Relaxed structures from a DFT study of pyridine adsorbed on Si0.5Ge0.5(100)-(2×1), with one Cl on each dimer atom

They can include metastable forms and reference structures, such as a clean host or a free molecule. Learned potentials proposed many of the starting structures, and made any amorphous part.

A slab (C5Cl8Ge28H21NSi28), relaxed in r2SCAN+rVV10 with the first 32 atoms held:
91
Lattice="11.0667 0 0 0 11.0667 0 0 0 32" pbc="T T F"
H 3.596 0.844 5.008
H 9.13 0.837 5.006
H 4.705 1.918 5.013
H 10.255 1.961 5.027
H 0.814 3.579 5.035
H 6.37 3.603 5.013
H 1.926 4.693 5.019
H 7.489 4.716 5.039
H 9.122 6.337 5.039
H 3.593 6.367 5
H 4.722 7.495 5.027
H 10.248 7.492 5.04
H 0.82 9.111 5.042
H 6.348 9.117 5.04
H 1.931 10.231 5.012
H 7.464 10.232 5.009
Ge 2.767 0 5.954
Ge 8.3 0 5.954
Si 0 2.767 5.954
Ge 5.533 2.767 5.954
Ge 2.767 5.533 5.954
Si 8.3 5.533 5.954
Si 0 8.3 5.954
Si 5.533 8.3 5.954
Si 1.383 1.383 7.337
Ge 6.917 1.383 7.337
Si 4.15 4.15 7.337
Ge 9.683 4.15 7.337
Si 1.383 6.917 7.337
Si 6.917 6.917 7.337
Ge 4.15 9.683 7.337
Ge 9.683 9.683 7.337
Si 2.726 2.799 8.659
Si 0.036 5.525 8.707
Ge 5.539 5.536 8.71
Ge 2.738 8.294 8.745
Si 8.27 8.29 8.681
Si 5.555 11.041 8.709
Ge 0.013 0.032 8.755
Ge 8.334 2.739 8.778
Ge 4.116 1.377 9.974
Ge 9.69 6.942 10.026
Si 1.359 4.115 10.103
Si 6.936 4.165 10.051
Si 1.361 9.676 10.097
Ge 6.937 9.667 10.149
Si 9.709 1.373 10.204
Ge 4.174 6.936 10.194
Ge 5.534 2.775 11.348
Si 8.287 5.544 11.357
Si 2.767 11.05 11.357
Si 0.03 2.734 11.541
Ge 2.714 5.509 11.538
Ge 10.906 8.479 11.496
Si 5.566 8.319 11.617
Ge 8.347 11.054 11.639
Si 1.431 1.278 12.815
Ge 9.643 4.191 12.821
Ge 1.268 6.985 12.816
Si 4.126 9.776 12.824
Ge 6.818 1.413 12.924
Ge 4.195 4.119 12.864
Si 6.971 6.835 12.855
Si 9.604 9.832 13.313
Ge 2.302 8.81 14.032
Si 4.962 0.493 14.109
Ge 3.244 2.232 14.06
Ge 7.747 3.327 14.113
Si 6.014 5.06 14.075
Si 10.618 5.955 14.082
Ge 8.877 7.677 14.072
Si 0.608 10.576 14.153
Cl 8.469 10.881 14.984
H 6.383 8.065 15.644
Cl 0.07 5.383 15.997
Cl 5.475 5.463 16.032
N 8.422 7.971 15.993
Cl 5.242 0.06 16.106
Cl 2.752 2.82 16.093
Cl 2.87 8.22 16.069
Cl 0.555 0.028 16.155
Cl 8.235 3.051 16.212
C 7.158 8.184 16.389
H 10.441 8.029 16.465
C 9.44 8.171 16.85
C 6.864 8.555 17.686
H 5.83 8.709 17.963
C 9.213 8.557 18.153
C 7.905 8.744 18.582
H 10.057 8.719 18.808
H 7.701 9.049 19.6

A slab (C5Cl8Ge28H21NSi28), relaxed in r2SCAN+rVV10 with the first 32 atoms held:
91
Lattice="11.0667 0 0 0 11.0667 0 0 0 32" pbc="T T F"
H 3.596 0.844 5.008
H 9.13 0.837 5.006
H 4.705 1.918 5.013
H 10.255 1.961 5.027
H 0.814 3.579 5.035
H 6.37 3.603 5.013
H 1.926 4.693 5.019
H 7.489 4.716 5.039
H 9.122 6.337 5.039
H 3.593 6.367 5
H 4.722 7.495 5.027
H 10.248 7.492 5.04
H 0.82 9.111 5.042
H 6.348 9.117 5.04
H 1.931 10.231 5.012
H 7.464 10.232 5.009
Ge 2.767 0 5.954
Ge 8.3 0 5.954
Si 0 2.767 5.954
Ge 5.533 2.767 5.954
Ge 2.767 5.533 5.954
Si 8.3 5.533 5.954
Si 0 8.3 5.954
Si 5.533 8.3 5.954
Si 1.383 1.383 7.337
Ge 6.917 1.383 7.337
Si 4.15 4.15 7.337
Ge 9.683 4.15 7.337
Si 1.383 6.917 7.337
Si 6.917 6.917 7.337
Ge 4.15 9.683 7.337
Ge 9.683 9.683 7.337
Si 2.724 2.81 8.668
Si 0.05 5.516 8.693
Ge 5.537 5.533 8.723
Ge 2.763 8.271 8.738
Si 8.255 8.3 8.682
Si 5.541 11.047 8.706
Ge 0.003 0.043 8.755
Ge 8.326 2.748 8.777
Ge 4.111 1.385 9.982
Ge 9.661 6.893 9.981
Si 1.41 9.698 10.049
Si 1.382 4.15 10.123
Si 6.936 4.165 10.071
Si 9.713 1.407 10.204
Ge 4.167 6.916 10.229
Ge 6.879 9.648 10.152
Ge 0.004 8.31 11.35
Ge 5.537 2.762 11.37
Si 8.3 5.531 11.38
Si 2.779 11.046 11.371
Si 0.038 2.792 11.535
Ge 2.748 5.489 11.637
Ge 8.312 11.06 11.569
Si 5.534 8.292 11.666
Si 1.427 1.318 12.767
Si 9.767 9.651 12.82
Ge 6.843 1.408 12.912
Ge 9.653 4.204 12.869
Si 7.001 6.825 12.861
Ge 1.314 6.995 12.948
Si 4.082 9.755 12.881
Ge 4.26 4.08 12.973
Ge 8.839 7.823 14.04
Si 0.416 10.68 14.015
Si 5.021 0.441 14.115
Ge 3.258 2.153 14.079
Ge 7.703 3.352 14.098
Si 10.551 6.045 14.118
Ge 2.161 8.974 14.127
Si 5.913 5.267 14.272
Cl 4.401 6.802 14.834
Cl 10.911 0.177 15.9
H 8.195 5.705 15.977
Cl 2.597 2.573 16.128
Cl 8.376 2.574 16.054
Cl 10.996 5.564 16.083
Cl 8.28 8.483 16.052
Cl 5.472 11.029 16.062
N 6.219 5.124 16.154
Cl 2.365 8.783 16.289
H 4.277 4.482 16.5
C 7.42 5.42 16.672
C 5.228 4.699 16.965
C 7.66 5.366 18.03
C 5.427 4.56 18.32
H 8.637 5.65 18.395
H 4.616 4.19 18.931
C 6.654 4.92 18.868
H 6.821 4.844 19.935

A slab (C5Cl8Ge28H21NSi28), relaxed in r2SCAN+rVV10 with the first 32 atoms held:
91
Lattice="11.0667 0 0 0 11.0667 0 0 0 32" pbc="T T F"
H 3.596 0.844 5.008
H 9.13 0.837 5.006
H 4.705 1.918 5.013
H 10.255 1.961 5.027
H 0.814 3.579 5.035
H 6.37 3.603 5.013
H 1.926 4.693 5.019
H 7.489 4.716 5.039
H 9.122 6.337 5.039
H 3.593 6.367 5
H 4.722 7.495 5.027
H 10.248 7.492 5.04
H 0.82 9.111 5.042
H 6.348 9.117 5.04
H 1.931 10.231 5.012
H 7.464 10.232 5.009
Ge 2.767 0 5.954
Ge 8.3 0 5.954
Si 0 2.767 5.954
Ge 5.533 2.767 5.954
Ge 2.767 5.533 5.954
Si 8.3 5.533 5.954
Si 0 8.3 5.954
Si 5.533 8.3 5.954
Si 1.383 1.383 7.337
Ge 6.917 1.383 7.337
Si 4.15 4.15 7.337
Ge 9.683 4.15 7.337
Si 1.383 6.917 7.337
Si 6.917 6.917 7.337
Ge 4.15 9.683 7.337
Ge 9.683 9.683 7.337
Si 2.726 2.809 8.67
Si 0.048 5.518 8.693
Ge 5.535 5.533 8.724
Ge 2.763 8.271 8.736
Si 8.254 8.303 8.682
Si 5.542 11.046 8.706
Ge 0.002 0.042 8.756
Ge 8.324 2.749 8.777
Ge 4.119 1.386 9.985
Ge 9.66 6.9 9.98
Si 1.408 9.695 10.048
Si 1.379 4.149 10.12
Si 6.938 4.169 10.072
Si 9.706 1.403 10.203
Ge 4.167 6.918 10.229
Ge 6.876 9.646 10.155
Ge 5.55 2.759 11.376
Si 8.294 5.545 11.379
Ge 0.006 8.308 11.355
Si 2.778 11.045 11.364
Si 0.03 2.79 11.527
Ge 2.74 5.496 11.631
Ge 8.306 11.057 11.576
Si 5.536 8.287 11.672
Si 1.405 1.302 12.754
Si 9.752 9.633 12.822
Ge 6.859 1.418 12.938
Ge 4.239 4.067 12.95
Ge 9.659 4.223 12.85
Si 6.979 6.806 12.884
Si 4.076 9.753 12.877
Ge 1.308 6.989 12.959
Ge 8.834 7.797 14.045
Si 0.401 10.667 14.012
Si 5.005 0.45 14.102
Ge 3.22 2.155 14.063
Ge 7.735 3.385 14.102
Si 10.547 6.038 14.138
Ge 2.158 8.973 14.127
Si 5.869 5.223 14.279
Cl 4.44 6.826 14.855
Cl 10.91 0.185 15.895
H 5.341 2.911 15.904
Cl 2.554 2.642 16.09
Cl 8.529 2.744 16.061
Cl 10.97 5.58 16.096
Cl 8.367 8.492 16.074
Cl 5.463 11.048 16.065
N 5.968 4.864 16.161
Cl 2.381 8.803 16.289
C 5.632 3.654 16.633
H 6.647 6.776 16.588
C 6.398 5.815 17.015
C 5.651 3.366 17.982
H 5.332 2.386 18.307
C 6.503 5.567 18.366
C 6.102 4.333 18.864
H 6.877 6.349 19.012
H 6.15 4.128 19.926

A slab (C5Cl8Ge28H21NSi28), relaxed in r2SCAN+rVV10 with the first 32 atoms held:
91
Lattice="11.0667 0 0 0 11.0667 0 0 0 32" pbc="T T F"
H 3.596 0.844 5.008
H 9.13 0.837 5.006
H 4.705 1.918 5.013
H 10.255 1.961 5.027
H 0.814 3.579 5.035
H 6.37 3.603 5.013
H 1.926 4.693 5.019
H 7.489 4.716 5.039
H 9.122 6.337 5.039
H 3.593 6.367 5
H 4.722 7.495 5.027
H 10.248 7.492 5.04
H 0.82 9.111 5.042
H 6.348 9.117 5.04
H 1.931 10.231 5.012
H 7.464 10.232 5.009
Ge 2.767 0 5.954
Ge 8.3 0 5.954
Si 0 2.767 5.954
Ge 5.533 2.767 5.954
Ge 2.767 5.533 5.954
Si 8.3 5.533 5.954
Si 0 8.3 5.954
Si 5.533 8.3 5.954
Si 1.383 1.383 7.337
Ge 6.917 1.383 7.337
Si 4.15 4.15 7.337
Ge 9.683 4.15 7.337
Si 1.383 6.917 7.337
Si 6.917 6.917 7.337
Ge 4.15 9.683 7.337
Ge 9.683 9.683 7.337
Si 2.733 2.796 8.673
Si 0.046 5.516 8.694
Ge 5.534 5.538 8.715
Ge 2.743 8.292 8.735
Si 8.257 8.301 8.678
Si 5.536 11.055 8.707
Ge 0.015 0.032 8.765
Ge 8.326 2.747 8.775
Ge 4.09 1.352 10.012
Ge 9.654 6.893 9.985
Si 1.375 4.135 10.11
Si 6.938 4.176 10.058
Si 1.442 9.73 10.095
Ge 6.879 9.652 10.137
Si 9.708 1.395 10.199
Ge 4.172 6.952 10.196
Ge 5.529 2.778 11.342
Ge 11.052 8.332 11.344
Si 8.269 5.552 11.387
Si 0.043 2.759 11.526
Si 2.876 10.965 11.482
Ge 2.745 5.518 11.573
Si 5.544 8.304 11.646
Ge 8.306 11.05 11.578
Si 1.44 1.288 12.753
Ge 9.666 4.207 12.81
Ge 6.812 1.406 12.895
Ge 4.226 4.12 12.913
Si 6.951 6.843 12.894
Ge 1.28 6.963 12.911
Si 9.732 9.618 12.858
Si 4.256 9.629 13.172
Si 0.398 10.668 14.015
Ge 3.22 2.226 14.058
Ge 7.799 3.282 14.08
Si 6.077 5.029 14.127
Si 10.527 6.011 14.102
Ge 8.823 7.766 14.09
Ge 2.142 8.944 14.055
Si 4.991 0.55 14.179
Cl 5.312 8.379 14.882
H 2.507 6.504 15.689
Cl 10.895 0.164 15.921
N 2.436 8.55 15.989
Cl 2.592 2.752 16.094
Cl 8.369 2.815 16.124
Cl 5.66 5.289 16.131
Cl 10.938 5.473 16.054
Cl 5.509 0.44 16.177
Cl 8.509 8.267 16.181
C 2.626 7.293 16.419
H 2.491 10.58 16.416
C 2.624 9.586 16.825
C 2.971 7.027 17.727
H 3.11 5.999 18.033
C 2.983 9.386 18.14
C 3.153 8.088 18.602
H 3.135 10.244 18.78
H 3.437 7.906 19.631

A slab (C5Cl8Ge28H21NSi28), relaxed in r2SCAN+rVV10 with the first 32 atoms held:
91
Lattice="11.0667 0 0 0 11.0667 0 0 0 32" pbc="T T F"
H 3.596 0.844 5.008
H 9.13 0.837 5.006
H 4.705 1.918 5.013
H 10.255 1.961 5.027
H 0.814 3.579 5.035
H 6.37 3.603 5.013
H 1.926 4.693 5.019
H 7.489 4.716 5.039
H 9.122 6.337 5.039
H 3.593 6.367 5
H 4.722 7.495 5.027
H 10.248 7.492 5.04
H 0.82 9.111 5.042
H 6.348 9.117 5.04
H 1.931 10.231 5.012
H 7.464 10.232 5.009
Ge 2.767 0 5.954
Ge 8.3 0 5.954
Si 0 2.767 5.954
Ge 5.533 2.767 5.954
Ge 2.767 5.533 5.954
Si 8.3 5.533 5.954
Si 0 8.3 5.954
Si 5.533 8.3 5.954
Si 1.383 1.383 7.337
Ge 6.917 1.383 7.337
Si 4.15 4.15 7.337
Ge 9.683 4.15 7.337
Si 1.383 6.917 7.337
Si 6.917 6.917 7.337
Ge 4.15 9.683 7.337
Ge 9.683 9.683 7.337
Si 2.726 2.804 8.668
Si 0.048 5.513 8.696
Ge 5.537 5.532 8.717
Ge 2.754 8.28 8.735
Si 8.259 8.3 8.682
Si 5.547 11.047 8.709
Ge 0.002 0.043 8.757
Ge 8.332 2.743 8.779
Ge 4.116 1.382 9.986
Ge 9.661 6.895 9.986
Si 1.368 4.127 10.12
Si 6.938 4.163 10.061
Si 1.403 9.701 10.058
Si 9.716 1.401 10.214
Ge 4.164 6.922 10.209
Ge 6.904 9.664 10.156
Ge 5.538 2.774 11.368
Si 8.282 5.539 11.375
Ge 11.058 8.319 11.361
Si 2.773 11.055 11.374
Si 0.036 2.768 11.563
Ge 2.731 5.492 11.592
Si 5.538 8.306 11.63
Ge 8.338 11.061 11.61
Si 1.438 1.298 12.818
Si 6.972 6.846 12.846
Si 4.104 9.766 12.85
Ge 6.837 1.415 12.925
Ge 4.222 4.099 12.935
Ge 9.656 4.227 12.864
Ge 1.298 6.966 12.92
Si 9.778 9.629 12.883
Si 5.018 0.445 14.126
Ge 3.271 2.181 14.111
Ge 7.766 3.321 14.136
Si 6.044 5.093 14.123
Si 10.55 6.039 14.145
Ge 8.818 7.784 14.079
Ge 2.241 8.888 14.094
Si 0.475 10.618 14.073
Cl 11.011 0.092 15.968
Cl 5.559 5.629 16.041
Cl 5.508 11 16.049
Cl 2.718 2.675 16.143
Cl 11.004 5.547 16.079
Cl 8.272 8.332 16.098
Cl 2.737 8.41 16.149
Cl 8.288 2.827 16.175
H 7.568 0.731 18.365
N 9.462 0.006 18.711
C 8.135 10.938 18.71
H 6.398 9.729 19.092
C 7.48 9.781 19.117
C 10.183 10.028 19.122
H 0.195 10.156 19.106
C 8.244 8.702 19.543
C 9.627 8.827 19.544
H 7.773 7.779 19.86
H 10.265 8.011 19.858
